Relaxed point defects in SrHfO3 (Pnma)

Each is one defect in a periodic cell, named by the atoms that it adds and removes. Nearby atoms may have rearranged, and its site needn't be the most stable one. Unless it was free, the lattice is the bulk crystal's, which may come from another functional.

O in place of one Sr atom (Hf16O49Sr15, charge -3, atomic moments summing to 0.9 μB), loosely relaxed in r2SCAN:
80
Lattice="0 0 11.5367 -5.7977 -8.1643 5.7684 5.7977 -8.1643 5.7684" pbc="T T T"
Sr -0.127 -2.033 2.93
O 1.274 -3.899 4.099
O -1.64 -3.802 4.452
O -0.136 -6.123 5.389
Hf -0.009 -4.049 5.731
Sr -2.762 -6.123 5.783
Sr 3.055 -6.121 5.779
O 0.095 -2.03 6.004
O -4.089 -7.963 6.926
O 1.598 -7.919 6.997
O 1.595 -4.327 7.001
O 4.438 -8.004 7.267
O -1.272 -4.269 7.349
O -1.268 -7.978 7.352
O -2.889 -10.184 8.287
O 2.924 -10.212 8.262
Sr -0.135 -10.198 8.574
Hf -2.974 -8.139 8.631
Hf 2.926 -8.145 8.598
Sr 0.027 -6.123 8.566
Sr -0.135 -2.05 8.572
O 2.676 -6.123 8.898
O -2.701 -6.123 8.953
O 1.247 -11.97 9.874
O -4.444 -8.61 9.94
O 1.309 -8.421 9.931
O 1.314 -3.825 9.936
O -1.6 -8.449 10.236
O 4.174 -8.416 10.219
O -1.597 -3.796 10.233
O -1.623 -11.958 10.256
O -0.085 -14.287 11.116
O -0.01 -6.123 11.147
Sr 2.736 -6.125 11.378
Hf 0.008 -16.306 11.547
Hf 0.007 -12.267 11.547
Sr -3.063 -10.213 11.466
Sr 2.812 -10.187 11.519
Hf -0.013 -8.202 11.508
Sr -2.72 -6.121 11.534
Hf -0.013 -4.045 11.508
O 0.108 -10.203 11.916
O 0.109 -2.043 11.914
O 1.708 -12.446 12.695
O -4.169 -7.866 12.757
O 1.629 -7.883 12.786
O 1.628 -4.364 12.788
O -1.36 -12.411 13.035
O -1.278 -7.877 13.13
O -1.28 -4.369 13.128
O 4.593 -8.233 13.2
O -2.872 -10.199 14.029
O 2.911 -10.226 14.055
Hf -2.871 -12.266 14.365
Hf 2.824 -12.271 14.399
Hf -2.94 -8.164 14.388
Hf 2.956 -8.191 14.371
Sr 0.175 -6.124 14.382
Sr -0.126 -10.211 14.469
O 2.995 -6.123 14.699
O -2.993 -6.123 14.789
O -4.554 -8.439 15.639
O 1.273 -8.346 15.634
O 1.356 -11.801 15.709
O -1.622 -11.995 15.986
O 4.173 -8.452 16.026
O -1.642 -8.445 15.99
O 0.721 -14.287 16.364
Hf 0.005 -16.164 17.194
Hf 0.007 -12.41 17.194
Sr 2.735 -10.2 17.236
Sr -2.984 -10.22 17.287
Hf -0.01 -8.197 17.267
O 0.097 -10.216 17.543
O -0.75 -14.287 17.738
O 1.627 -12.544 18.529
O -1.208 -12.175 18.964
Sr 0.033 -14.287 20.11
Hf -2.841 -12.219 20.141
Hf 2.857 -12.247 20.157

O in place of one Sr atom (Hf16O49Sr15, charge +1, atomic moments summing to 0.9 μB), loosely relaxed in r2SCAN:
80
Lattice="0 0 11.5367 -5.7977 -8.1643 5.7684 5.7977 -8.1643 5.7684" pbc="T T T"
Hf -2.892 -4.08 2.899
Sr -0.107 -2.065 2.939
O 1.326 -3.838 4.208
O -1.608 -3.831 4.499
O -0.073 -6.135 5.4
Hf -0.009 -8.179 5.787
Sr -2.774 -6.062 5.79
Sr 2.945 -6.116 5.84
Hf -0.009 -4.088 5.797
O 0.015 -2.068 6.18
O 1.547 -4.368 7.111
O 4.293 -8.067 7.182
O 1.496 -7.883 7.155
O -1.436 -7.856 7.322
O -4.373 -7.616 7.332
O -1.33 -4.455 7.389
O -2.935 -10.227 8.145
O 2.864 -10.209 8.373
Sr 0.164 -6.125 8.629
Sr 0.032 -10.263 8.682
Hf -2.84 -8.366 8.743
Hf 2.927 -8.136 8.672
Hf 2.932 -4.138 8.662
Sr -0.013 -2.027 8.673
O -3.336 -6.182 8.852
O 2.745 -6.131 9.029
O 1.288 -12.054 9.929
O 1.337 -8.428 10.003
O 1.316 -3.825 9.974
O -1.54 -11.879 10.146
O -4.358 -8.65 10.075
O 4.247 -8.453 10.218
O -1.553 -8.428 10.209
O -1.614 -3.875 10.217
O -0.157 -14.291 11.144
O -0.141 -6.123 11.179
Sr 2.785 -10.196 11.461
Hf -5.766 -8.181 11.498
Hf 0.009 -4.089 11.538
Hf -0.011 -12.272 11.551
Sr -2.952 -10.298 11.618
Hf 0.032 -8.153 11.559
Sr -2.837 -6.133 11.643
Sr 3.076 -6.128 11.553
O 0.063 -10.187 11.882
O 0.171 -2.016 11.941
O 1.676 -12.331 12.719
O 1.583 -4.444 12.845
O -4.242 -7.956 12.927
O 1.574 -7.838 12.877
O -1.461 -12.34 12.974
O -1.331 -7.932 13.117
O 4.47 -7.858 13.072
O -1.293 -4.293 13.141
O 1.148 -14.639 13.995
O 3.003 -10.171 13.982
O -2.931 -10.217 14.165
Hf 2.859 -12.104 14.381
Sr -0.118 -10.198 14.44
Hf 2.921 -8.139 14.403
Sr 0.107 -6.112 14.399
Hf 2.918 -4.11 14.41
Hf -2.887 -8.169 14.465
O -2.915 -6.126 14.749
O 2.91 -6.124 14.835
O 1.368 -11.809 15.745
O 1.374 -8.433 15.776
O 4.298 -8.542 15.906
O -4.37 -8.375 15.913
O -1.569 -12 15.99
O -1.524 -8.484 15.97
O 0.122 -14.301 17.106
Hf 0.038 -12.259 17.238
Sr -2.965 -10.286 17.175
Sr 2.784 -10.187 17.328
Hf 5.685 -8.148 17.268
O 0.046 -10.21 17.703
O 1.615 -12.472 18.599
O -1.323 -12.526 18.832
Sr 0.091 -14.252 20.109

O in place of one Hf atom (Hf15O49Sr16, charge +2, atomic moments summing to 1.6 μB), loosely relaxed in r2SCAN:
80
Lattice="0 0 11.5367 -5.7977 -8.1643 5.7684 5.7977 -8.1643 5.7684" pbc="T T T"
Sr -0.087 -2.076 2.98
O 1.293 -3.828 4.173
O -1.587 -3.88 4.459
O -0.051 -6.131 5.455
Sr 3.104 -6.187 5.726
Sr -2.78 -6.069 5.796
Hf 0.018 -4.089 5.774
O 0.073 -2.048 6.123
O 1.671 -7.945 7.035
O -4.386 -7.793 7.002
O 1.634 -4.371 7.023
O -1.394 -7.903 7.303
O -1.292 -4.332 7.369
O 4.976 -7.948 7.542
O -2.929 -10.172 8.223
O 3.114 -10.207 8.253
Sr 0.123 -6.117 8.522
Hf -2.912 -12.212 8.647
Sr -0.173 -10.267 8.647
Hf 2.88 -4.116 8.634
Hf -2.876 -8.192 8.75
Hf 2.831 -8.226 8.717
Sr -0.173 -2.083 8.684
O 2.995 -6.178 8.898
O -2.985 -6.132 8.971
O 1.325 -11.892 9.928
O 1.27 -8.468 9.862
O -4.515 -8.424 9.941
O 1.252 -3.972 9.881
O -1.613 -11.865 10.204
O -1.62 -8.518 10.229
O -1.624 -3.725 10.248
O 4.159 -8.431 10.286
O -0.145 -6.184 11.022
O -0.193 -14.144 11.099
Hf -0.002 -12.212 11.506
Sr 2.794 -10.27 11.497
Hf 0.002 -8.172 11.524
Sr -2.858 -6.086 11.533
Sr 3.065 -6.067 11.515
Hf -0.053 -4.218 11.478
Sr -3.05 -10.253 11.563
Hf -5.791 -8.168 11.552
O 0.126 -10.158 11.91
O 0.351 -2.279 12.106
O 0.116 -16.159 12.275
O 1.631 -7.817 12.726
O 1.602 -12.512 12.814
O -4.129 -7.887 12.756
O 1.548 -4.357 12.801
O -1.282 -12.333 13.146
O -1.255 -7.883 13.104
O -1.353 -4.518 13.082
O 4.584 -7.934 13.231
O 2.917 -10.195 14.007
O -2.943 -10.181 14.156
Hf 2.865 -8.142 14.307
Hf 2.892 -12.224 14.401
Sr -0.117 -10.225 14.447
Hf -2.841 -8.099 14.354
Sr 0.129 -6.1 14.44
Hf -2.895 -4.091 14.401
Sr 0.116 -14.097 14.471
O 2.809 -6.093 14.706
O -3.082 -6.137 14.84
O -4.406 -8.719 15.592
O 1.278 -12.008 15.702
O 1.342 -8.417 15.702
O -1.514 -8.393 15.931
O -1.629 -12.023 16.023
O 3.867 -8.395 16.145
O -0.079 -14.286 16.981
Sr -3.048 -10.171 17.21
Hf -0.025 -12.234 17.327
Sr 2.703 -10.252 17.298
Hf -0.008 -8.165 17.304
O 0.055 -10.199 17.644
O 1.592 -12.472 18.594
O -1.31 -12.49 18.904
Sr 0.093 -14.277 20.209

O in place of one Hf atom (Hf15O49Sr16, charge -2), loosely relaxed in r2SCAN:
80
Lattice="0 0 11.5367 -5.7977 -8.1643 5.7684 5.7977 -8.1643 5.7684" pbc="T T T"
Sr -0.161 -2.08 3.157
O 1.306 -3.822 4.193
O -1.592 -3.865 4.461
O -0.119 -6.126 5.482
Sr 3.23 -6.235 5.717
Sr -2.925 -6.124 5.726
Hf -0.014 -8.172 5.773
Hf 0.014 -4.096 5.809
O 0.033 -2.029 6.06
O 1.775 -7.932 6.923
O -3.896 -7.805 7.079
O 1.639 -4.349 7.05
O -1.25 -4.268 7.42
O 4.746 -8.265 7.543
O -1.068 -7.973 7.525
O -2.78 -10.198 8.298
O 2.936 -10.232 8.276
Sr -0.156 -10.253 8.648
Sr 0.16 -6.069 8.566
Hf -2.834 -8.15 8.663
Hf 2.822 -8.223 8.687
Sr -0.227 -1.937 8.728
O 2.879 -6.155 8.938
O -2.832 -6.074 9.093
O -4.498 -8.418 9.905
O 1.234 -8.444 9.86
O 1.257 -3.753 9.94
O 1.328 -11.91 9.977
O 4.158 -8.45 10.235
O -1.609 -11.918 10.268
O -1.589 -3.613 10.277
O -1.625 -8.486 10.358
O -0.123 -6.079 11.057
O -0.067 -14.135 11.351
Sr -3.08 -10.208 11.489
Sr 2.788 -10.242 11.509
Sr 3.087 -6.049 11.538
Hf -0.039 -4.146 11.531
Hf -0.001 -12.197 11.555
Hf -0.017 -8.148 11.561
Sr -2.805 -6.136 11.599
O 0.166 -10.128 11.992
O 0.069 -2.053 12.283
O -4.147 -7.937 12.723
O 1.633 -7.71 12.681
O 1.669 -12.482 12.833
O 1.574 -4.284 12.805
O 4.477 -7.868 13.055
O -1.329 -4.461 13.117
O -1.227 -12.445 13.224
O -1.231 -7.792 13.157
O -2.716 -10.213 13.975
O 2.884 -10.175 14.003
Sr 0.275 -14.428 14.073
Hf 2.813 -8.137 14.349
Hf -2.871 -12.217 14.433
Hf 2.897 -12.221 14.445
Hf -2.913 -8.19 14.401
Sr -0.154 -10.249 14.488
Sr 0.117 -6.094 14.46
O -3.067 -6.135 14.762
O 2.751 -6.071 14.761
O -4.476 -8.547 15.511
O 1.169 -8.387 15.603
O 1.301 -11.943 15.712
O 4.059 -8.27 15.82
O -1.673 -11.941 16.085
O -1.652 -8.388 16.073
O -0.062 -14.274 16.816
Sr 2.713 -10.123 17.219
Hf 0.002 -16.269 17.276
Hf -0.021 -12.264 17.305
Sr -3.318 -9.912 17.302
O 0.107 -10.203 17.646
O 4.981 -9.009 17.835
O 1.625 -12.474 18.536
O -1.266 -12.575 18.931
Hf 2.844 -12.277 20.158
Hf -2.882 -12.227 20.168
Sr 0.008 -14.671 20.552

O in place of one Hf atom (Hf15O49Sr16, charge -4), loosely relaxed in r2SCAN:
80
Lattice="0 0 11.5367 -5.7977 -8.1643 5.7684 5.7977 -8.1643 5.7684" pbc="T T T"
Sr -0.119 -2.045 2.913
O 1.305 -3.86 4.129
O -1.58 -3.857 4.458
O -0.128 -6.15 5.434
Sr 3.234 -6.238 5.647
Sr -2.918 -6.154 5.705
Hf 0.033 -4.116 5.766
O 0.105 -2.06 6.078
O 1.708 -7.928 6.943
O 1.668 -4.393 7.006
O -3.928 -7.809 7.087
O 4.527 -8.404 7.368
O -1.236 -4.298 7.375
O -1.085 -8.042 7.48
O 4.215 -6.999 7.695
O -2.845 -10.232 8.218
O 2.886 -10.246 8.374
Sr -0.072 -10.27 8.597
Hf -2.815 -8.198 8.637
Sr 0.089 -6.109 8.588
Hf -2.857 -4.065 8.649
Hf 2.851 -8.13 8.691
Hf 2.886 -4.118 8.698
Sr -0.206 -1.93 8.76
O -2.753 -6.125 9.046
O 2.5 -6.076 9.24
O 1.205 -8.514 9.867
O -4.502 -8.441 9.865
O 1.233 -3.678 9.904
O 1.321 -11.944 9.961
O -1.614 -11.913 10.243
O -1.623 -3.749 10.245
O -1.637 -8.563 10.336
O 4.154 -8.445 10.269
O -0.178 -6.16 11.068
O -0.053 -14.138 11.208
Sr 2.754 -10.241 11.438
Sr -3.046 -10.259 11.525
Hf -5.763 -8.163 11.489
Hf 0.003 -8.175 11.523
Hf 0.012 -4.116 11.525
Hf -0.003 -12.241 11.553
Sr -2.737 -6.125 11.576
Sr 3.143 -6.098 11.607
O 0.151 -10.174 11.998
O -0.062 -2.242 12.046
O -4.087 -7.953 12.676
O 1.67 -7.804 12.665
O 1.689 -12.525 12.792
O 1.622 -4.449 12.797
O 4.544 -7.929 13.082
O -1.319 -4.487 13.131
O -1.241 -12.448 13.224
O -1.204 -7.848 13.165
O -2.748 -10.236 14.007
O 2.909 -10.214 13.969
Sr 0.445 -14.319 14.226
Hf -2.886 -8.205 14.385
Hf 2.857 -8.182 14.352
Sr 0.156 -6.124 14.41
Hf -2.922 -4.115 14.391
Sr -0.174 -10.274 14.485
O 2.854 -6.114 14.691
O -3.028 -6.149 14.762
O -4.497 -8.476 15.458
O 1.165 -8.342 15.542
O 1.257 -12.102 15.6
O 4.07 -8.369 15.859
O -1.639 -12.02 16.065
O -1.665 -8.433 16.073
O -0.017 -14.312 16.863
Hf 0.036 -12.265 17.279
Sr -3.518 -9.858 17.264
Hf 0.026 -8.208 17.282
Sr 3.196 -10.016 17.389
O 0.198 -10.235 17.567
O 1.64 -12.531 18.546
O -1.207 -12.553 18.927
Hf -2.857 -12.246 20.132
Sr 0.073 -14.585 20.434

O in place of one Hf atom (Hf15O49Sr16, charge -6), loosely relaxed in r2SCAN:
80
Lattice="0 0 11.5367 -5.7977 -8.1643 5.7684 5.7977 -8.1643 5.7684" pbc="T T T"
Sr -0.162 -2.042 2.816
O 1.347 -3.879 4.147
O -1.574 -3.879 4.453
O -0.121 -6.158 5.374
Sr 3.247 -6.367 5.704
Sr -2.807 -6.154 5.668
Hf 0.031 -4.129 5.752
O 0.103 -2.073 6.067
O -3.826 -7.894 6.985
O 1.679 -7.889 6.985
O 1.585 -4.425 7.053
O -1.304 -4.365 7.306
O 4.466 -8.399 7.529
O -1.074 -8.027 7.478
O 3.767 -6.071 8.013
O -2.845 -10.262 8.143
O 2.864 -10.25 8.49
Sr 0.018 -10.259 8.578
Hf -2.805 -8.253 8.626
Sr -0.037 -6.096 8.637
Hf 2.927 -7.873 8.696
Hf 2.914 -4.345 8.691
Sr -0.143 -1.96 8.764
O -2.79 -6.165 9.024
O 2.133 -6.097 9.649
O -4.541 -8.463 9.778
O 1.306 -12.068 9.925
O 1.226 -8.55 9.863
O 1.222 -3.704 9.879
O -1.545 -11.865 10.16
O -1.614 -3.789 10.202
O -1.619 -8.654 10.316
O 4.146 -8.297 10.352
O -0.352 -6.199 11.146
O -0.155 -14.132 11.335
Sr 2.802 -10.199 11.325
Hf 0 -12.18 11.548
Hf -5.716 -8.173 11.474
Hf 0.044 -8.193 11.478
Sr -2.808 -6.102 11.55
Hf 0.057 -4.164 11.475
Sr -2.969 -10.36 11.662
Sr 3.252 -6.12 11.723
O 0.366 -10.158 11.956
O 0.038 -2.276 11.958
O -4.007 -8.032 12.622
O 1.667 -7.748 12.701
O 1.641 -12.612 12.793
O 1.631 -4.507 12.798
O -1.355 -11.974 13.015
O 4.615 -7.947 13.122
O -1.292 -4.415 13.128
O -1.158 -8.025 13.193
Sr 0.25 -14.699 13.814
O 2.952 -10.235 13.9
O -2.88 -10.252 14.183
Hf 2.881 -8.232 14.345
Sr 0.168 -6.165 14.347
Hf 2.879 -12.258 14.392
Sr -0.236 -10.252 14.445
Hf -2.894 -8.236 14.378
Hf -2.902 -4.095 14.377
O -2.981 -6.158 14.691
O 2.946 -6.131 14.691
O -4.523 -8.387 15.461
O 1.271 -12.009 15.601
O 1.2 -8.347 15.552
O 4.077 -8.411 15.87
O -1.617 -12.092 16.049
O -1.649 -8.408 16.074
O 0.122 -14.315 16.966
Hf 0.064 -12.262 17.244
Sr -3.421 -9.953 17.158
Hf 0.045 -8.205 17.284
Sr 3.343 -9.983 17.534
O 0.136 -10.222 17.561
O 1.686 -12.443 18.509
O -1.183 -12.55 18.909
Hf -2.836 -12.246 20.138
Sr 0.049 -14.552 20.513

O in place of one Hf atom (Hf15O49Sr16, charge +1, atomic moments summing to 0.8 μB), loosely relaxed in r2SCAN:
80
Lattice="0 0 11.5367 -5.7977 -8.1643 5.7684 5.7977 -8.1643 5.7684" pbc="T T T"
Sr -0.103 -2.073 2.984
O 1.281 -3.807 4.166
O -1.589 -3.844 4.46
O -0.126 -6.119 5.464
Sr 3.256 -6.269 5.733
Sr -2.818 -6.075 5.777
Hf 0.016 -4.087 5.785
Hf -0.003 -0.012 5.779
O 0.07 -2.047 6.145
O -5.656 -8.015 6.489
O 1.691 -7.943 6.993
O -4.394 -7.797 7.026
O 1.653 -4.399 7.003
O -1.376 -7.904 7.339
O -1.29 -4.32 7.387
O 4.965 -7.927 7.466
O -2.91 -10.179 8.223
O 3.125 -10.195 8.189
Sr 0.137 -6.116 8.504
Sr -0.184 -10.26 8.643
Hf 2.882 -4.124 8.626
Hf -2.908 -12.222 8.669
Hf 2.813 -8.236 8.713
Hf -2.862 -8.196 8.762
Sr -0.247 -1.992 8.768
O 2.965 -6.191 8.91
O -2.997 -6.137 8.986
O 1.349 -11.823 9.939
O 1.261 -8.488 9.855
O -4.515 -8.443 9.934
O 1.251 -3.94 9.873
O -1.603 -11.86 10.212
O 4.177 -8.453 10.233
O -1.635 -8.519 10.254
O -1.625 -3.711 10.264
O -0.151 -6.187 10.997
O -0.055 -14.117 11.096
Hf 0.022 -12.195 11.508
Sr 2.798 -10.235 11.539
Hf -0.054 -4.231 11.477
Sr -3.053 -10.255 11.57
Hf 0.016 -8.165 11.553
Sr -2.863 -6.092 11.559
Sr 3.089 -6.101 11.555
O 0.114 -10.146 11.949
O 0.366 -2.314 12.114
O 1.617 -7.787 12.719
O 1.618 -12.495 12.821
O -4.159 -7.899 12.779
O 1.559 -4.372 12.802
O -1.276 -12.394 13.136
O 4.486 -7.916 13.112
O -1.266 -7.844 13.114
O -1.344 -4.526 13.086
O 2.853 -10.206 14.032
O -2.879 -10.189 14.135
Hf 2.89 -12.229 14.41
Hf 2.868 -8.157 14.416
Hf -2.84 -8.103 14.368
Sr 0.131 -14.099 14.485
Sr -0.114 -10.238 14.457
Sr 0.151 -6.109 14.457
O -3.088 -6.124 14.822
O 2.813 -6.087 14.763
O -4.423 -8.687 15.585
O 1.186 -8.38 15.629
O 1.274 -12.019 15.71
O -1.624 -12.041 16.016
O 4.036 -8.451 15.962
O -1.613 -8.383 15.999
O -0.056 -14.29 16.968
Sr -3.048 -10.195 17.2
Sr 2.731 -10.146 17.221
Hf -0.016 -12.241 17.338
Hf -0.025 -8.151 17.279
O 0.037 -10.196 17.635
O 1.586 -12.471 18.605
O -1.31 -12.508 18.914
Sr 0.058 -14.396 20.238
Hf 2.898 -12.237 20.166

O in place of one Hf atom (Hf15O49Sr16, charge -1, atomic moments summing to 0.9 μB), loosely relaxed in r2SCAN:
80
Lattice="0 0 11.5367 -5.7977 -8.1643 5.7684 5.7977 -8.1643 5.7684" pbc="T T T"
Sr -0.142 -2.102 3.158
O 1.314 -3.836 4.199
O -1.588 -3.858 4.462
O -0.093 -6.125 5.479
Sr 3.152 -6.153 5.735
Sr -2.889 -6.127 5.736
Hf -0.009 -8.17 5.775
Hf 0.011 -4.095 5.81
O 0.034 -2.028 6.054
O 1.772 -7.937 6.929
O -3.918 -7.8 7.077
O 1.634 -4.342 7.058
O -1.254 -4.279 7.415
O 4.772 -8.284 7.466
O -1.094 -7.959 7.499
O -2.779 -10.198 8.294
O 2.944 -10.221 8.274
Sr 0.142 -6.082 8.562
Sr -0.164 -10.249 8.656
Hf 2.802 -8.22 8.697
Hf -2.846 -8.149 8.656
Sr -0.19 -1.953 8.71
O 2.893 -6.157 8.926
O -2.835 -6.075 9.092
O -4.497 -8.423 9.906
O 1.243 -8.441 9.873
O 1.256 -3.744 9.938
O 1.319 -11.93 9.969
O 4.178 -8.453 10.204
O -1.613 -11.917 10.266
O -1.612 -8.476 10.344
O -1.588 -3.628 10.286
O -0.078 -6.091 11.076
O -0.14 -14.149 11.364
Sr -3.064 -10.202 11.494
Sr 2.798 -10.248 11.522
Sr 3.084 -6.055 11.542
Hf -0.027 -4.168 11.517
Hf -0.001 -12.21 11.559
Hf -0.03 -8.167 11.564
Sr -2.816 -6.132 11.594
O 0.152 -10.142 11.983
O 0.083 -1.959 12.227
O -4.151 -7.928 12.726
O 1.649 -7.769 12.71
O 1.668 -12.486 12.833
O 1.575 -4.246 12.801
O 4.486 -7.868 13.07
O -1.307 -4.405 13.115
O -1.222 -12.419 13.237
O -1.228 -7.79 13.153
O -2.73 -10.205 13.988
O 2.917 -10.171 14.026
Sr 0.266 -14.41 14.082
Hf 2.826 -8.133 14.347
Hf -2.865 -12.212 14.435
Hf 2.9 -12.224 14.444
Hf -2.916 -8.18 14.401
Sr -0.16 -10.238 14.485
Sr 0.1 -6.085 14.471
O -3.04 -6.123 14.753
O 2.76 -6.084 14.755
O -4.477 -8.529 15.52
O 1.21 -8.397 15.626
O 1.292 -11.946 15.707
O 4.102 -8.276 15.858
O -1.686 -11.939 16.1
O -1.634 -8.38 16.058
O -0.069 -14.275 16.811
Sr 2.615 -10.2 17.217
Hf 0.009 -16.268 17.276
Hf -0.036 -12.274 17.307
Sr -3.256 -9.928 17.285
O 0.079 -10.206 17.646
O 4.852 -9.125 17.858
O 1.63 -12.46 18.53
O -1.261 -12.588 18.939
Hf 2.848 -12.267 20.163
Hf -2.877 -12.221 20.167
Sr 0.028 -14.618 20.546

O in place of one Hf atom (Hf15O49Sr16, charge -3, atomic moments summing to 0.9 μB), loosely relaxed in r2SCAN:
80
Lattice="0 0 11.5367 -5.7977 -8.1643 5.7684 5.7977 -8.1643 5.7684" pbc="T T T"
Sr -0.068 -2.104 2.926
O 1.324 -3.865 4.157
O -1.572 -3.844 4.453
O -0.092 -6.14 5.44
Sr 3.132 -6.152 5.643
Sr -2.904 -6.169 5.73
Hf 0.02 -4.102 5.777
O 0.089 -2.052 6.089
O 1.724 -7.915 6.949
O 1.659 -4.378 7.023
O -3.969 -7.806 7.109
O 4.569 -8.558 7.3
O -1.252 -4.316 7.373
O -1.102 -8.001 7.473
O 4.375 -7.19 7.465
O -2.844 -10.226 8.224
O 2.896 -10.228 8.359
Sr -0.12 -10.262 8.625
Hf -2.828 -8.184 8.641
Sr 0.103 -6.088 8.59
Hf -2.865 -4.065 8.647
Hf 2.798 -8.161 8.701
Sr -0.213 -1.935 8.793
O -2.803 -6.118 9.054
O 2.641 -6.122 9.134
O -4.496 -8.453 9.882
O 1.218 -8.495 9.863
O 1.247 -3.734 9.905
O 1.321 -11.932 9.963
O 4.178 -8.441 10.208
O -1.625 -3.761 10.246
O -1.616 -11.896 10.25
O -1.621 -8.549 10.329
O -0.145 -6.149 11.068
O -0.109 -14.132 11.211
Sr -3.055 -10.23 11.509
Sr 2.78 -10.241 11.465
Hf -5.766 -8.158 11.493
Hf -0.007 -8.172 11.544
Hf 0.002 -4.12 11.53
Hf -0.001 -12.232 11.557
Sr -2.742 -6.126 11.573
Sr 3.126 -6.084 11.594
O 0.147 -10.168 11.997
O -0.055 -2.22 12.011
O -4.099 -7.94 12.689
O 1.669 -7.801 12.663
O 1.675 -12.539 12.8
O 1.618 -4.418 12.804
O 4.523 -7.928 13.07
O -1.313 -4.476 13.136
O -1.238 -12.489 13.229
O -1.207 -7.825 13.161
O -2.721 -10.231 13.997
O 2.908 -10.214 13.985
Sr 0.408 -14.273 14.299
Hf -2.89 -8.195 14.387
Hf 2.852 -8.177 14.363
Sr 0.162 -6.117 14.419
Hf -2.921 -4.126 14.401
Hf -2.888 -12.25 14.455
Sr -0.158 -10.257 14.488
O 2.852 -6.107 14.695
O -3.031 -6.143 14.774
O -4.485 -8.488 15.468
O 1.264 -12.067 15.623
O 1.165 -8.351 15.556
O 4.052 -8.384 15.876
O -1.643 -11.988 16.08
O -1.656 -8.43 16.073
O -0.037 -14.301 16.87
Hf 0.033 -12.256 17.297
Sr 3.059 -10.071 17.338
Sr -3.486 -9.87 17.267
Hf 0.015 -8.197 17.288
O 0.203 -10.223 17.596
O 1.658 -12.514 18.54
O -1.204 -12.549 18.94
Hf -2.855 -12.239 20.137
Sr 0.055 -14.606 20.448

O in place of one Hf atom (Hf15O49Sr16, charge -5, atomic moments summing to 0.9 μB), loosely relaxed in r2SCAN:
80
Lattice="0 0 11.5367 -5.7977 -8.1643 5.7684 5.7977 -8.1643 5.7684" pbc="T T T"
Sr -0.136 -2.042 2.806
O 1.347 -3.864 4.143
O -1.563 -3.879 4.436
O -0.1 -6.155 5.405
Sr 3.202 -6.34 5.74
Sr -2.787 -6.156 5.688
Hf 0.036 -4.113 5.744
O 0.117 -2.069 6.081
O -3.854 -7.876 7.001
O 1.68 -7.912 6.989
O 1.606 -4.423 7.045
O -1.303 -4.338 7.3
O 4.468 -8.37 7.499
O -1.089 -8.029 7.462
O -2.842 -10.257 8.153
O 3.672 -6.086 8.218
O 2.891 -10.25 8.46
Sr -0.023 -10.278 8.576
Hf -2.81 -8.245 8.626
Sr -0.036 -6.091 8.565
Hf 2.922 -8.038 8.689
Hf 2.902 -4.201 8.689
Sr -0.168 -1.952 8.767
O -2.782 -6.159 9.011
O 2.184 -6.126 9.55
O -4.539 -8.46 9.785
O 1.308 -12.068 9.923
O 1.24 -8.602 9.874
O 1.234 -3.701 9.876
O -1.547 -11.862 10.167
O -1.614 -3.795 10.203
O -1.617 -8.627 10.315
O 4.141 -8.347 10.352
O -0.256 -6.196 11.068
O -0.204 -14.135 11.382
Sr 2.802 -10.237 11.376
Hf 0.001 -12.186 11.545
Hf -5.718 -8.171 11.479
Hf 0.05 -8.194 11.48
Sr -2.767 -6.116 11.534
Hf 0.051 -4.16 11.482
Sr -2.976 -10.328 11.614
Sr 3.264 -6.123 11.715
O 0.031 -2.27 11.949
O 0.325 -10.164 11.976
O -4.007 -8.014 12.619
O 1.675 -7.747 12.694
O 1.654 -12.602 12.778
O 1.64 -4.502 12.79
O -1.343 -12.047 13.048
O 4.606 -7.935 13.119
O -1.288 -4.454 13.112
O -1.164 -7.97 13.169
Sr 0.245 -14.672 13.85
O 2.938 -10.228 13.928
O -2.85 -10.245 14.14
Hf 2.876 -12.257 14.395
Sr -0.203 -10.241 14.449
Hf -2.89 -8.208 14.37
Hf 2.876 -8.219 14.351
Sr 0.179 -6.156 14.37
Hf -2.902 -4.113 14.368
O -2.987 -6.155 14.711
O 2.927 -6.124 14.719
O -4.509 -8.409 15.455
O 1.255 -12.023 15.587
O 1.2 -8.347 15.555
O 4.086 -8.386 15.868
O -1.639 -12.063 16.063
O -1.643 -8.408 16.059
O 0.084 -14.317 16.933
Hf 0.067 -12.27 17.245
Sr -3.427 -9.93 17.178
Hf 0.041 -8.217 17.28
Sr 3.334 -9.992 17.485
O 0.14 -10.229 17.562
O 1.699 -12.451 18.492
O -1.18 -12.563 18.914
Hf -2.836 -12.248 20.135
Sr 0.021 -14.584 20.56
